Relaxed structures: Pt13Ag3

One point defect at a time was put into Pt13Ag3: Ag vacancy (next to 2 Ag and 10 Pt); Pt-on-Ag antisite (next to 2 Ag and 10 Pt); Pt vacancy (site 6 of 7). The perfect cell has 32 atoms. Its lattice was held, and the atoms relaxed.

Pt13Ag3 (Amm2), relaxed in r2SCAN:
{"group": "Amm2", "cell": {"a": 7.967, "b": 7.94, "c": 7.872}, "sites": [["Ag", "2b", 0.5, 0, 0.488], ["Ag", "4c", 0.2506, 0, 0.2482], ["Pt", "2a", 0, 0, 0.4963], ["Pt", "2a", 0, 0, 0.9959], ["Pt", "2b", 0.5, 0, 0.9949], ["Pt", "4c", 0.2503, 0, 0.7417], ["Pt", "4d", 0, 0.2451, 0.7446], ["Pt", "4e", 0.5, 0.2417, 0.7434], ["Pt", "8f", 0.2488, 0.2448, 0.9948]]}

Pt13Ag3 (Amm2), relaxed in PBEsol:
{"group": "Amm2", "cell": {"a": 7.905, "b": 7.877, "c": 7.836}, "sites": [["Ag", "2b", 0.5, 0, 0.4886], ["Ag", "4c", 0.2507, 0, 0.2476], ["Pt", "2a", 0, 0, 0.4961], ["Pt", "2a", 0, 0, 0.9958], ["Pt", "2b", 0.5, 0, 0.9946], ["Pt", "4c", 0.2503, 0, 0.7422], ["Pt", "4d", 0, 0.2456, 0.7447], ["Pt", "4e", 0.5, 0.2425, 0.7432], ["Pt", "8f", 0.2487, 0.2455, 0.9948]]}

A neutral Ag vacancy (next to 2 Ag and 10 Pt) in Pt13Ag3 (Amm2), 32-atom cell, relaxed in r2SCAN:
{"group": "Pmm2", "cell": {"a": 7.94, "b": 7.967, "c": 7.872}, "sites": [["Ag", "1d", 0.5, 0.5, 0.0147], ["Ag", "2g", 0, 0.2654, 0.7407], ["Ag", "2h", 0.5, 0.2498, 0.2504], ["Pt", "1a", 0, 0, 0.5071], ["Pt", "1a", 0, 0, 0.9989], ["Pt", "1b", 0, 0.5, 0.0061], ["Pt", "1c", 0.5, 0, 0.0025], ["Pt", "1c", 0.5, 0, 0.5045], ["Pt", "1d", 0.5, 0.5, 0.5036], ["Pt", "2e", 0.2414, 0, 0.2555], ["Pt", "2e", 0.2518, 0, 0.7545], ["Pt", "2f", 0.2335, 0.5, 0.2674], ["Pt", "2f", 0.2584, 0.5, 0.7517], ["Pt", "2g", 0, 0.2546, 0.2665], ["Pt", "2h", 0.5, 0.2499, 0.759], ["Pt", "4i", 0.241, 0.2499, 0.0052], ["Pt", "4i", 0.2545, 0.2516, 0.5049]]}

A neutral Ag vacancy (next to 2 Ag and 10 Pt) in Pt13Ag3 (Amm2), 32-atom cell, relaxed in PBEsol:
{"group": "Pmm2", "cell": {"a": 7.877, "b": 7.905, "c": 7.836}, "sites": [["Ag", "1d", 0.5, 0.5, 0.0135], ["Ag", "2g", 0, 0.2634, 0.7425], ["Ag", "2h", 0.5, 0.2505, 0.2513], ["Pt", "1a", 0, 0, 0.0002], ["Pt", "1a", 0, 0, 0.5065], ["Pt", "1b", 0, 0.5, 0.0062], ["Pt", "1c", 0.5, 0, 0.0031], ["Pt", "1c", 0.5, 0, 0.5042], ["Pt", "1d", 0.5, 0.5, 0.5042], ["Pt", "2e", 0.2426, 0, 0.2554], ["Pt", "2e", 0.2519, 0, 0.7546], ["Pt", "2f", 0.2346, 0.5, 0.2667], ["Pt", "2f", 0.257, 0.5, 0.7519], ["Pt", "2g", 0, 0.2543, 0.2651], ["Pt", "2h", 0.5, 0.2501, 0.7581], ["Pt", "4i", 0.2423, 0.2499, 0.0051], ["Pt", "4i", 0.2534, 0.2514, 0.5049]]}

A neutral Pt-on-Ag antisite (next to 2 Ag and 10 Pt) in Pt13Ag3 (Amm2), 32-atom cell, relaxed in r2SCAN:
32
Lattice="0 0 7.8722 0 -7.9396 0 7.9667 0 0" pbc="T T T"
Pt 1.983 -5.982 0.038
Pt 5.984 -5.982 0.038
Pt 0 -3.97 0.037
Pt 1.983 -1.958 0.038
Pt 5.984 -1.958 0.038
Pt 3.983 0 0.047
Ag 3.983 -3.97 0.075
Pt 0 0 0.068
Pt 0 -5.968 2.013
Pt 3.983 -6.026 2.026
Ag 2.014 -3.97 1.997
Ag 5.953 -3.97 1.997
Pt 0 -1.972 2.013
Pt 3.983 -1.914 2.026
Pt 1.984 0 2.018
Pt 5.982 0 2.018
Pt 1.989 -5.939 3.984
Pt 5.978 -5.939 3.984
Pt 0 -3.97 3.968
Pt 3.983 -3.97 3.999
Pt 1.989 -2.001 3.984
Pt 5.978 -2.001 3.984
Pt 0 0 3.95
Pt 3.983 0 3.982
Pt 0 -5.906 5.946
Pt 3.983 -5.942 5.938
Pt 0 -2.034 5.946
Pt 3.983 -1.998 5.938
Ag 1.972 0 5.933
Ag 5.995 0 5.933
Pt 2.003 -3.97 5.967
Pt 5.963 -3.97 5.967

A neutral Pt-on-Ag antisite (next to 2 Ag and 10 Pt) in Pt13Ag3 (Amm2), 32-atom cell, relaxed in PBEsol:
32
Lattice="0 0 7.8363 0 -7.8767 0 7.9048 0 0" pbc="T T T"
Pt 1.966 -5.932 0.039
Pt 5.938 -5.932 0.039
Pt 0 -3.938 0.035
Pt 1.966 -1.945 0.039
Pt 5.938 -1.945 0.039
Pt 3.952 0 0.047
Ag 3.952 -3.938 0.072
Pt 0 0 0.06
Pt 3.952 -5.97 2.017
Pt 0 -5.921 2.004
Ag 1.994 -3.938 1.99
Ag 5.911 -3.938 1.99
Pt 0 -1.956 2.004
Pt 3.952 -1.907 2.017
Pt 1.97 0 2.008
Pt 5.935 0 2.008
Pt 0 0 3.938
Pt 1.974 -5.894 3.964
Pt 5.931 -5.894 3.964
Pt 0 -3.938 3.954
Pt 3.952 -3.938 3.98
Pt 1.974 -1.982 3.964
Pt 5.931 -1.982 3.964
Pt 3.952 0 3.964
Pt 0 -5.866 5.917
Pt 3.952 -5.894 5.914
Pt 1.985 -3.938 5.936
Pt 5.92 -3.938 5.936
Pt 0 -2.011 5.917
Pt 3.952 -1.983 5.914
Ag 1.962 0 5.908
Ag 5.943 0 5.908

A neutral Pt vacancy (site 6 of 7) in Pt13Ag3 (Amm2), 32-atom cell, relaxed in r2SCAN:
31
Lattice="0 0 7.8722 0 -7.9396 0 7.9667 0 0" pbc="T T T"
Pt 0 -7.92 0.022
Pt 1.997 -5.985 0.012
Pt 5.97 -5.985 0.012
Pt 1.962 -1.947 0.052
Pt 6.004 -1.947 0.052
Pt 3.983 -0.027 0.073
Pt 2.003 -7.927 2.039
Pt 5.964 -7.927 2.039
Pt 0 -5.998 2.015
Pt 3.983 -5.998 2.036
Ag 2.014 -3.994 1.972
Ag 5.953 -3.994 1.972
Pt 0 -1.936 2.006
Pt 3.983 -1.934 2.02
Pt 0 -7.931 3.983
Pt 2.008 -5.911 4.015
Pt 5.959 -5.911 4.015
Pt 0 -4.001 3.981
Pt 1.963 -2.049 3.95
Pt 6.004 -2.049 3.95
Pt 3.983 -3.895 4.061
Ag 3.983 -0.076 4.056
Pt 0 -5.97 5.94
Pt 0 -2.005 5.935
Ag 2.061 -0.074 5.929
Ag 5.905 -0.074 5.929
Pt 3.983 -5.896 5.967
Pt 2.021 -3.897 5.96
Pt 5.945 -3.897 5.96
Pt 0 -3.976 7.855
Ag 3.983 -3.859 7.867

A neutral Pt vacancy (site 6 of 7) in Pt13Ag3 (Amm2), 32-atom cell, relaxed in PBEsol:
31
Lattice="0 0 7.8363 0 -7.8767 0 7.9048 0 0" pbc="T T T"
Pt 0 -7.86 0.024
Pt 1.981 -5.933 0.014
Pt 5.924 -5.933 0.014
Pt 1.951 -1.935 0.05
Pt 5.954 -1.935 0.05
Pt 3.952 -0.022 0.073
Pt 1.985 -7.866 2.025
Pt 5.92 -7.866 2.025
Pt 0 -5.945 2.004
Pt 3.952 -5.944 2.024
Ag 1.997 -3.959 1.968
Ag 5.908 -3.959 1.968
Pt 0 -1.934 1.997
Pt 3.952 -1.924 2.012
Pt 1.951 -2.024 3.937
Pt 5.954 -2.024 3.937
Pt 0 -7.87 3.964
Pt 1.989 -5.874 3.992
Pt 5.916 -5.874 3.992
Pt 0 -3.965 3.965
Pt 3.952 -3.873 4.033
Ag 3.952 -0.068 4.031
Pt 0 -5.916 5.915
Pt 3.952 -5.851 5.938
Pt 2.005 -3.872 5.929
Pt 5.9 -3.872 5.929
Pt 0 -1.989 5.91
Ag 2.041 -0.068 5.906
Ag 5.863 -0.068 5.906
Pt 0 -3.943 7.827
Ag 3.952 -3.836 7.832
